Relaxed surfaces of PbNi2Co15 (Cmcm)

Miller indices refer to the conventional cell with roughly a = 3.5 Å, b = 70.3 Å, c = 3.5 Å. A slab's termination, or an adsorbate's site, needn't be the most stable one. Unless it was free, the lattice is the bulk crystal's, which may come from another functional.

A (010) slab (30 Co, 4 Ni and 2 Pb atoms, net moment 57.1 μB), relaxed in r2SCAN:
36
Lattice="3.4989 0 0 0 3.5117 0 0 0 46.6328" pbc="T T F"
Pb 0 2.634 7.196
Ni 0 0.878 9.292
Ni 1.749 2.634 9.294
Co 1.749 0.878 10.959
Co 0 2.634 11.018
Co 0 0.878 12.745
Co 1.749 2.634 12.745
Co 1.749 0.878 14.5
Co 0 2.634 14.509
Co 0 0.878 16.268
Co 1.749 2.634 16.268
Co 1.749 0.878 18.026
Co 0 2.634 18.031
Co 0 0.878 19.791
Co 1.749 2.634 19.791
Co 1.749 0.878 21.552
Co 0 2.634 21.554
Co 0 0.878 23.316
Co 1.749 2.634 23.316
Co 1.749 0.878 25.079
Co 0 2.634 25.081
Co 0 0.878 26.841
Co 1.749 2.634 26.841
Co 1.749 0.878 28.602
Co 0 2.634 28.606
Co 0 0.878 30.365
Co 1.749 2.634 30.365
Co 1.749 0.878 32.124
Co 0 2.634 32.132
Co 0 0.878 33.887
Co 1.749 2.634 33.888
Co 1.749 0.878 35.615
Co 0 2.634 35.674
Ni 0 0.878 37.339
Ni 1.749 2.634 37.34
Pb 1.749 0.878 39.437

A (021) slab (90 Co, 12 Ni and 6 Pb atoms, net moment 174.3 μB), relaxed in r2SCAN:
108
Lattice="3.4989 0 0 -1.7495 35.4188 0 0 0 25.9354" pbc="T T F"
Ni 1.749 30.716 7.086
Co 0 29.12 7.323
Co 1.749 27.428 7.487
Co 0 25.715 7.671
Co 1.749 23.985 7.858
Co 0 22.253 8.052
Co 1.749 20.52 8.245
Co 0 18.789 8.436
Pb 1.749 33.094 8.406
Co 1.749 17.055 8.626
Co 0 15.319 8.815
Ni 0 31.055 8.758
Co 1.749 13.578 9.006
Co 1.749 29.344 8.994
Co 0 11.832 9.202
Co 0 27.623 9.206
Co 1.749 10.078 9.407
Co 1.749 25.894 9.382
Co 0 8.323 9.624
Co 0 24.172 9.565
Co 1.749 22.44 9.757
Co 1.749 6.583 9.869
Co 0 20.71 9.949
Co 0 4.861 10.093
Co 1.749 18.977 10.139
Pb 0 1.148 10.347
Ni 1.749 3.165 10.299
Co 0 17.243 10.328
Co 1.749 15.504 10.516
Ni 1.749 31.309 10.5
Co 0 13.767 10.704
Co 0 29.632 10.721
Co 1.749 12.026 10.895
Co 1.749 27.842 10.942
Co 0 10.286 11.096
Co 0 26.103 11.139
Co 1.749 8.538 11.314
Co 1.749 24.369 11.33
Co 0 6.796 11.547
Co 0 22.642 11.521
Co 1.749 20.907 11.712
Co 1.749 5.024 11.773
Co 0 19.175 11.901
Ni 0 3.324 11.986
Pb 1.749 33.622 11.957
Co 1.749 17.438 12.089
Ni 0 31.539 12.221
Co 0 15.702 12.276
Co 1.749 29.8 12.436
Co 1.749 13.965 12.464
Co 0 12.232 12.654
Co 0 28.063 12.661
Co 1.749 10.499 12.849
Co 1.749 26.311 12.878
Co 0 8.76 13.057
Co 0 24.571 13.086
Co 1.749 7.007 13.275
Co 1.749 22.839 13.282
Co 0 5.27 13.5
Co 0 21.105 13.471
Ni 1.749 3.531 13.714
Co 1.749 19.369 13.659
Co 0 17.633 13.847
Ni 1.749 31.747 13.95
Pb 0 1.449 13.979
Co 1.749 15.896 14.034
Co 0 14.163 14.223
Co 0 30.046 14.162
Co 1.749 12.429 14.414
Co 1.749 28.275 14.389
Co 0 10.702 14.605
Co 0 26.533 14.621
Co 1.749 8.968 14.796
Co 1.749 24.785 14.839
Co 0 7.229 14.994
Co 0 23.044 15.04
Co 1.749 5.439 15.215
Co 1.749 21.303 15.232
Ni 0 3.762 15.435
Co 0 19.567 15.42
Co 1.749 17.827 15.607
Ni 0 31.905 15.636
Pb 1.749 33.922 15.589
Co 0 16.093 15.796
Co 1.749 30.21 15.842
Co 1.749 14.36 15.987
Co 0 28.487 16.067
Co 0 12.63 16.178
Co 1.749 26.748 16.311
Co 1.749 10.899 16.37
Co 0 24.993 16.529
Co 0 9.176 16.554
Co 1.749 7.447 16.729
Co 1.749 23.239 16.734
Co 0 5.726 16.941
Co 0 21.493 16.93
Co 1.749 19.752 17.12
Ni 1.749 4.016 17.177
Co 0 18.015 17.31
Pb 0 1.976 17.53
Co 1.749 16.281 17.499
Co 0 14.551 17.691
Co 1.749 12.818 17.884
Co 0 11.085 18.077
Co 1.749 9.356 18.265
Co 0 7.643 18.448
Co 1.749 5.951 18.613
Ni 0 4.355 18.849

A (130) slab (90 Co, 12 Ni and 6 Pb atoms, net moment 174.4 μB), relaxed in r2SCAN:
108
Lattice="3.5117 0 0 0 35.6329 0 0 0 27.2036" pbc="T T F"
Ni 0.878 4.444 7.663
Co 2.634 6.033 7.904
Co 0.878 7.719 8.077
Co 2.634 9.426 8.267
Co 0.878 11.152 8.463
Co 2.634 12.879 8.665
Co 0.878 14.607 8.867
Pb 0.878 2.063 8.965
Co 2.634 16.332 9.067
Ni 2.634 4.098 9.327
Co 0.878 18.061 9.266
Co 2.634 19.792 9.464
Co 0.878 5.802 9.576
Co 0.878 21.527 9.662
Co 2.634 7.516 9.794
Co 2.634 23.269 9.867
Co 0.878 9.241 9.976
Co 0.878 25.019 10.081
Co 2.634 10.957 10.168
Co 2.634 26.77 10.31
Co 0.878 12.683 10.368
Co 2.634 14.407 10.569
Co 0.878 28.506 10.565
Co 0.878 16.135 10.769
Co 2.634 30.228 10.801
Co 2.634 17.864 10.966
Ni 0.878 31.919 11.033
Ni 0.878 3.83 11.071
Co 0.878 19.598 11.162
Pb 2.634 33.965 11.222
Co 2.634 5.501 11.296
Co 2.634 21.33 11.358
Co 0.878 7.291 11.526
Co 0.878 23.066 11.558
Co 2.634 9.023 11.732
Co 2.634 24.802 11.767
Co 0.878 10.751 11.931
Co 0.878 26.544 11.996
Co 2.634 12.472 12.131
Co 2.634 28.281 12.239
Co 0.878 14.201 12.331
Pb 0.878 1.48 12.469
Co 2.634 15.929 12.528
Co 0.878 30.051 12.476
Co 0.878 17.661 12.724
Ni 2.634 31.742 12.716
Ni 2.634 3.596 12.781
Co 2.634 19.392 12.919
Co 0.878 5.334 13.004
Co 0.878 21.123 13.117
Co 2.634 7.06 13.242
Co 2.634 22.851 13.314
Co 0.878 8.807 13.469
Co 0.878 24.577 13.518
Co 2.634 10.54 13.686
Co 2.634 26.311 13.735
Co 0.878 12.267 13.89
Co 0.878 28.057 13.962
Co 2.634 13.994 14.087
Co 2.634 29.783 14.2
Co 0.878 15.726 14.284
Ni 0.878 31.522 14.422
Ni 0.878 3.376 14.487
Co 2.634 17.457 14.479
Co 2.634 5.066 14.728
Co 0.878 19.189 14.676
Pb 2.634 33.637 14.734
Co 2.634 20.916 14.873
Co 0.878 6.836 14.965
Co 0.878 22.645 15.073
Co 2.634 8.574 15.208
Co 2.634 24.366 15.273
Co 0.878 10.316 15.436
Co 0.878 26.094 15.472
Co 2.634 12.052 15.646
Co 2.634 27.826 15.677
Co 0.878 13.787 15.846
Co 0.878 29.616 15.907
Pb 0.878 1.153 15.981
Co 2.634 15.519 16.042
Ni 2.634 31.287 16.133
Ni 2.634 3.199 16.171
Co 0.878 17.254 16.238
Co 0.878 4.889 16.402
Co 2.634 18.982 16.435
Co 2.634 6.611 16.638
Co 0.878 20.71 16.635
Co 2.634 22.435 16.835
Co 0.878 8.347 16.894
Co 0.878 24.161 17.036
Co 2.634 10.099 17.123
Co 2.634 25.876 17.227
Co 0.878 11.848 17.337
Co 0.878 27.601 17.41
Co 2.634 13.59 17.541
Co 2.634 29.315 17.628
Co 0.878 15.326 17.74
Co 2.634 17.057 17.938
Ni 0.878 31.02 17.876
Co 0.878 18.785 18.136
Pb 2.634 33.055 18.238
Co 2.634 20.511 18.337
Co 0.878 22.238 18.539
Co 2.634 23.966 18.741
Co 0.878 25.691 18.936
Co 2.634 27.399 19.126
Co 0.878 29.084 19.3
Ni 2.634 30.674 19.54

A (110) slab (90 Co, 12 Ni and 6 Pb atoms, net moment 174.5 μB), relaxed in r2SCAN:
108
Lattice="3.5117 0 0 0 35.2876 0 0 0 24.5473" pbc="T T F"
Ni 0.878 3.859 7.447
Co 2.634 5.483 7.54
Co 0.878 7.194 7.563
Co 2.634 8.923 7.605
Co 0.878 10.668 7.656
Co 2.634 12.412 7.717
Co 0.878 14.154 7.782
Co 2.634 15.892 7.846
Co 0.878 17.63 7.909
Co 2.634 19.368 7.971
Co 0.878 21.109 8.033
Co 2.634 22.854 8.098
Co 0.878 24.604 8.169
Co 2.634 26.355 8.251
Co 0.878 28.091 8.352
Co 2.634 29.814 8.433
Ni 0.878 31.506 8.507
Pb 2.634 33.546 8.52
Pb 0.878 1.595 8.956
Ni 2.634 3.671 9.13
Co 0.878 5.405 9.216
Co 2.634 7.143 9.283
Co 0.878 8.883 9.318
Co 2.634 10.614 9.367
Co 0.878 12.354 9.429
Co 2.634 14.09 9.492
Co 0.878 15.829 9.557
Co 2.634 17.567 9.62
Co 0.878 19.308 9.682
Co 2.634 21.046 9.742
Co 0.878 22.788 9.805
Co 2.634 24.528 9.874
Co 0.878 26.274 9.957
Co 2.634 28.017 10.048
Co 0.878 29.787 10.123
Ni 2.634 31.482 10.208
Ni 0.878 3.577 10.887
Co 2.634 5.267 10.954
Co 0.878 7.072 11.025
Co 2.634 8.815 11.083
Co 0.878 10.555 11.14
Co 2.634 12.287 11.201
Co 0.878 14.026 11.265
Co 2.634 15.762 11.327
Co 0.878 17.503 11.39
Co 2.634 19.241 11.452
Co 0.878 20.98 11.514
Co 2.634 22.716 11.576
Co 0.878 24.45 11.641
Co 2.634 26.192 11.714
Co 0.878 27.947 11.79
Co 2.634 29.682 11.879
Ni 0.878 31.42 11.93
Pb 2.634 33.541 12.036
Pb 0.878 1.4 12.512
Ni 2.634 3.521 12.617
Co 0.878 5.258 12.669
Co 2.634 6.994 12.758
Co 0.878 8.748 12.834
Co 2.634 10.491 12.907
Co 0.878 12.225 12.972
Co 2.634 13.96 13.033
Co 0.878 15.699 13.096
Co 2.634 17.438 13.157
Co 0.878 19.179 13.22
Co 2.634 20.915 13.282
Co 0.878 22.654 13.346
Co 2.634 24.386 13.407
Co 0.878 26.125 13.464
Co 2.634 27.869 13.523
Co 0.878 29.674 13.593
Ni 2.634 31.363 13.661
Ni 0.878 3.459 14.339
Co 2.634 5.154 14.424
Co 0.878 6.924 14.499
Co 2.634 8.667 14.59
Co 0.878 10.413 14.673
Co 2.634 12.153 14.742
Co 0.878 13.894 14.805
Co 2.634 15.633 14.866
Co 0.878 17.374 14.927
Co 2.634 19.112 14.99
Co 0.878 20.851 15.055
Co 2.634 22.587 15.119
Co 0.878 24.327 15.18
Co 2.634 26.058 15.23
Co 0.878 27.798 15.264
Co 2.634 29.536 15.331
Ni 0.878 31.27 15.417
Pb 2.634 33.346 15.591
Pb 0.878 1.394 16.027
Ni 2.634 3.434 16.04
Co 0.878 5.126 16.114
Co 2.634 6.849 16.195
Co 0.878 8.586 16.296
Co 2.634 10.337 16.379
Co 0.878 12.087 16.449
Co 2.634 13.832 16.514
Co 0.878 15.573 16.576
Co 2.634 17.311 16.638
Co 0.878 19.049 16.702
Co 2.634 20.787 16.766
Co 0.878 22.528 16.83
Co 2.634 24.273 16.891
Co 0.878 26.018 16.943
Co 2.634 27.746 16.984
Co 0.878 29.458 17.007
Ni 2.634 31.081 17.101
